Relaxed surfaces of Mg4Zn5CrSn6As16 (P-4)

Miller indices refer to the conventional cell with roughly a = 8.3 Å, c = 11.7 Å. A slab's termination, or an adsorbate's site, needn't be the most stable one. Unless it was free, the lattice is the bulk crystal's, which may come from another functional.

A (100) slab (32 As, 2 Cr, 8 Mg, 12 Sn and 10 Zn atoms), relaxed in RPBE with the first 16 atoms held:
64
Lattice="11.8992 0 0 0 17.1457 0 0 0 23.0079" pbc="T T F"
As 1.462 0.032 11.379
As 7.208 0.068 11.389
Mg 3.11 2.111 11.44
Sn 8.864 2.196 11.448
Mg 8.789 6.46 11.439
As 1.462 8.605 11.379
As 7.208 8.641 11.389
Mg 3.11 10.684 11.44
Sn 8.864 10.769 11.448
Mg 8.789 15.033 11.439
As 7.283 4.303 11.494
Sn 3.036 6.452 11.523
As 7.283 12.876 11.494
Sn 3.036 15.025 11.523
As 1.508 4.246 11.553
As 1.508 12.819 11.553
As 6.963 4.31 6.853
As 6.963 12.882 6.853
As 7.035 8.443 7.292
As 7.035 17.016 7.292
Sn 8.403 6.216 7.754
Sn 8.403 14.789 7.754
Mg 8.091 2.237 7.962
Mg 8.091 10.81 7.962
Sn 0.3 4.145 9.103
Sn 0.3 12.717 9.103
As 10.389 2.067 9.223
As 10.389 10.64 9.223
Cr 5.949 0.018 9.329
As 4.924 2.004 9.347
Zn 6.139 4.383 9.255
Cr 5.949 8.591 9.329
As 4.924 10.577 9.347
Zn 6.139 12.955 9.255
As 10.497 6.292 9.353
As 10.497 14.865 9.353
As 4.777 6.605 9.485
As 4.777 15.177 9.485
Zn 11.484 8.509 9.77
Zn 11.484 17.082 9.77
Zn 5.515 4.278 13.168
Zn 5.501 8.561 13.18
Zn 5.515 12.851 13.168
Zn 5.501 17.133 13.18
As 10.6 6.27 13.347
As 10.6 14.843 13.347
Sn 11.793 0.072 13.607
Sn 11.793 8.645 13.607
As 4.555 2.138 13.798
As 10.194 2.209 13.755
Zn 11.891 4.131 13.759
As 4.489 6.421 13.774
As 4.555 10.711 13.798
As 10.194 10.782 13.755
Zn 11.891 12.703 13.759
As 4.489 14.994 13.774
Sn 2.43 2.196 15.31
Mg 2.335 6.396 15.252
Sn 2.43 10.769 15.31
Mg 2.335 14.969 15.252
As 1.096 0.041 15.995
As 1.083 4.234 16.05
As 1.096 8.614 15.995
As 1.083 12.807 16.05

A (100) slab with H added as an adsorbate (32 As, 2 Cr, 1 H, 8 Mg, 12 Sn and 10 Zn atoms, net moment 0.6 μB), relaxed in RPBE with the first 40 atoms held:
65
Lattice="11.8992 0 0 0 17.1457 0 0 0 23.0079" pbc="T T F"
As 6.963 4.31 5.603
As 6.963 12.882 5.603
As 7.035 8.443 6.042
As 7.035 17.016 6.042
Sn 8.403 6.216 6.504
Sn 8.403 14.789 6.504
Mg 8.091 2.237 6.712
Mg 8.091 10.81 6.712
Sn 0.3 4.145 7.853
Sn 0.3 12.717 7.853
As 10.389 2.067 7.973
Zn 6.139 4.383 8.005
As 10.389 10.64 7.973
Zn 6.139 12.955 8.005
Cr 5.949 0.018 8.079
As 4.924 2.004 8.097
As 10.497 6.292 8.103
Cr 5.949 8.591 8.079
As 4.924 10.577 8.097
As 10.497 14.865 8.103
As 4.777 6.605 8.235
As 4.777 15.177 8.235
Zn 11.484 8.509 8.52
Zn 11.484 17.082 8.52
As 1.462 0.032 10.129
As 7.208 0.068 10.139
As 1.462 8.605 10.129
As 7.208 8.641 10.139
Mg 3.11 2.111 10.19
Sn 8.864 2.196 10.198
As 7.283 4.303 10.244
Mg 8.789 6.46 10.189
Mg 3.11 10.684 10.19
Sn 8.864 10.769 10.198
As 7.283 12.876 10.244
Mg 8.789 15.033 10.189
As 1.508 4.246 10.303
Sn 3.036 6.452 10.273
As 1.508 12.819 10.303
Sn 3.036 15.025 10.273
Zn 5.517 4.291 11.919
Zn 5.502 8.568 11.93
Zn 5.514 12.859 11.917
Zn 5.503 17.144 11.928
As 10.596 6.295 12.104
As 10.514 14.901 12.217
Sn 11.804 0.114 12.36
Sn 11.796 8.667 12.358
As 4.558 2.15 12.547
As 10.198 2.24 12.504
Zn -0.001 4.161 12.505
As 4.486 6.431 12.526
As 4.554 10.72 12.549
As 10.212 10.818 12.489
Zn 0.012 12.75 12.466
As 4.492 15.004 12.524
H 9.717 15.081 13.513
Mg 2.329 6.42 14.004
Mg 2.346 14.998 14.01
Sn 2.44 2.224 14.063
Sn 2.43 10.797 14.059
As 1.103 0.071 14.749
As 1.093 8.641 14.748
As 1.08 4.254 14.802
As 1.071 12.837 14.775

A (100) slab with OH added as an adsorbate (32 As, 2 Cr, 1 H, 8 Mg, 1 O, 12 Sn and 10 Zn atoms, net moment 0.4 μB), relaxed in RPBE with the first 40 atoms held:
66
Lattice="11.8992 0 0 0 17.1457 0 0 0 23.0079" pbc="T T F"
As 1.083 4.234 5.708
As 1.083 12.807 5.708
As 1.096 0.041 5.763
As 1.096 8.614 5.763
Sn 2.43 2.196 6.448
Sn 2.43 10.769 6.448
Mg 2.335 6.396 6.505
Mg 2.335 14.969 6.505
As 4.555 2.138 7.959
As 10.194 2.209 8.003
Zn 11.891 4.131 7.999
As 4.489 6.421 7.984
As 4.555 10.711 7.959
As 10.194 10.782 8.003
Zn 11.891 12.703 7.999
As 4.489 14.994 7.984
Sn 11.793 0.072 8.151
Sn 11.793 8.645 8.151
As 10.6 6.27 8.41
As 10.6 14.843 8.41
Zn 5.515 4.278 8.59
Zn 5.501 8.561 8.578
Zn 5.515 12.851 8.59
Zn 5.501 17.133 8.578
As 1.508 4.246 10.205
Sn 3.036 6.452 10.235
As 1.508 12.819 10.205
Sn 3.036 15.025 10.235
Mg 3.11 2.111 10.317
Sn 8.864 2.196 10.31
As 7.283 4.303 10.263
Mg 8.789 6.46 10.319
Mg 3.11 10.684 10.317
Sn 8.864 10.769 10.31
As 7.283 12.876 10.263
Mg 8.789 15.033 10.319
As 1.462 0.032 10.378
As 7.208 0.068 10.369
As 1.462 8.605 10.378
As 7.208 8.641 10.369
Zn 11.514 0.014 12.002
Zn 11.5 8.507 11.987
As 4.781 6.614 12.268
As 4.739 15.2 12.288
Cr 5.945 0.024 12.433
As 4.924 2.007 12.411
As 10.5 6.302 12.402
Cr 5.955 8.593 12.442
As 4.942 10.584 12.411
Sn 11.834 12.757 12.357
As 10.388 2.115 12.541
Zn 6.145 4.395 12.499
Zn 6.111 13.004 12.485
As 10.396 15.007 12.509
As 10.302 10.59 12.607
Sn 0.348 4.171 12.694
Mg 8.098 2.242 13.808
Mg 7.914 10.83 13.754
Sn 8.416 6.215 14.008
H 1.814 13.112 14.045
O 1.006 12.569 14.066
Sn 8.308 14.817 14.109
As 7.024 8.42 14.486
As 6.97 17.064 14.515
As 6.96 4.316 14.902
As 6.857 12.893 14.922

A (100) slab with OH added as an adsorbate (32 As, 2 Cr, 1 H, 8 Mg, 1 O, 12 Sn and 10 Zn atoms, net moment 0.6 μB), relaxed in RPBE with the first 40 atoms held:
66
Lattice="11.8992 0 0 0 17.1457 0 0 0 23.0079" pbc="T T F"
As 6.963 4.31 5.603
As 6.963 12.882 5.603
As 7.035 8.443 6.042
As 7.035 17.016 6.042
Sn 8.403 6.216 6.504
Sn 8.403 14.789 6.504
Mg 8.091 2.237 6.712
Mg 8.091 10.81 6.712
Sn 0.3 4.145 7.853
Sn 0.3 12.717 7.853
As 10.389 2.067 7.973
Zn 6.139 4.383 8.005
As 10.389 10.64 7.973
Zn 6.139 12.955 8.005
Cr 5.949 0.018 8.079
As 4.924 2.004 8.097
As 10.497 6.292 8.103
Cr 5.949 8.591 8.079
As 4.924 10.577 8.097
As 10.497 14.865 8.103
As 4.777 6.605 8.235
As 4.777 15.177 8.235
Zn 11.484 8.509 8.52
Zn 11.484 17.082 8.52
As 1.462 0.032 10.129
As 7.208 0.068 10.139
As 1.462 8.605 10.129
As 7.208 8.641 10.139
Mg 3.11 2.111 10.19
Sn 8.864 2.196 10.198
As 7.283 4.303 10.244
Mg 8.789 6.46 10.189
Mg 3.11 10.684 10.19
Sn 8.864 10.769 10.198
As 7.283 12.876 10.244
Mg 8.789 15.033 10.189
As 1.508 4.246 10.303
Sn 3.036 6.452 10.273
As 1.508 12.819 10.303
Sn 3.036 15.025 10.273
Zn 5.518 4.29 11.92
Zn 5.502 8.568 11.931
Zn 5.526 12.863 11.928
Zn 5.516 17.139 11.939
As 10.596 6.289 12.103
As 10.506 14.847 12.243
Sn 11.806 0.115 12.372
Sn 11.795 8.662 12.356
As 4.559 2.146 12.543
As 10.198 2.243 12.506
Zn 0.005 4.157 12.504
As 4.485 6.429 12.527
As 4.554 10.722 12.549
As 10.213 10.813 12.494
Zn 0.057 12.711 12.465
As 4.493 15.004 12.521
O 9.373 14.94 13.708
Mg 2.33 6.414 14.004
Mg 2.355 14.998 14.012
Sn 2.444 2.218 14.061
Sn 2.43 10.786 14.061
H 9.849 14.581 14.476
As 1.089 8.634 14.75
As 1.112 0.069 14.762
As 1.079 4.248 14.8
As 1.087 12.834 14.789

A (100) slab with OH added as an adsorbate (32 As, 2 Cr, 1 H, 8 Mg, 1 O, 12 Sn and 10 Zn atoms, net moment 0.6 μB), relaxed in RPBE with the first 40 atoms held:
66
Lattice="11.8992 0 0 0 17.1457 0 0 0 23.0079" pbc="T T F"
As 6.963 4.31 5.603
As 6.963 12.882 5.603
As 7.035 8.443 6.042
As 7.035 17.016 6.042
Sn 8.403 6.216 6.504
Sn 8.403 14.789 6.504
Mg 8.091 2.237 6.712
Mg 8.091 10.81 6.712
Sn 0.3 4.145 7.853
Sn 0.3 12.717 7.853
As 10.389 2.067 7.973
Zn 6.139 4.383 8.005
As 10.389 10.64 7.973
Zn 6.139 12.955 8.005
Cr 5.949 0.018 8.079
As 4.924 2.004 8.097
As 10.497 6.292 8.103
Cr 5.949 8.591 8.079
As 4.924 10.577 8.097
As 10.497 14.865 8.103
As 4.777 6.605 8.235
As 4.777 15.177 8.235
Zn 11.484 8.509 8.52
Zn 11.484 17.082 8.52
As 1.462 0.032 10.129
As 7.208 0.068 10.139
As 1.462 8.605 10.129
As 7.208 8.641 10.139
Mg 3.11 2.111 10.19
Sn 8.864 2.196 10.198
As 7.283 4.303 10.244
Mg 8.789 6.46 10.189
Mg 3.11 10.684 10.19
Sn 8.864 10.769 10.198
As 7.283 12.876 10.244
Mg 8.789 15.033 10.189
As 1.508 4.246 10.303
Sn 3.036 6.452 10.273
As 1.508 12.819 10.303
Sn 3.036 15.025 10.273
Zn 5.509 0.002 11.933
Zn 5.499 4.287 11.928
Zn 5.494 8.547 11.932
Zn 5.527 12.885 11.905
As 10.625 6.307 12.127
Sn 11.762 8.702 12.394
Sn 11.7 17.055 12.363
As 10.259 2.197 12.475
Zn 0.018 4.14 12.519
As 4.45 6.431 12.549
As 4.614 10.741 12.518
As 4.5 15.006 12.513
As 4.542 2.136 12.556
Zn 10.361 12.899 12.571
As 0.932 13.03 12.649
As 9.734 10.501 12.66
As 9.71 15.263 12.655
Sn 2.352 11.045 13.793
Mg 2.279 6.502 14.044
Sn 2.409 2.099 14.079
Mg 2.479 14.645 14.184
As 1.155 16.998 14.707
As 1.123 4.217 14.795
As 1.114 8.875 14.759
O 2.71 12.821 15.139
H 3.195 12.64 15.961
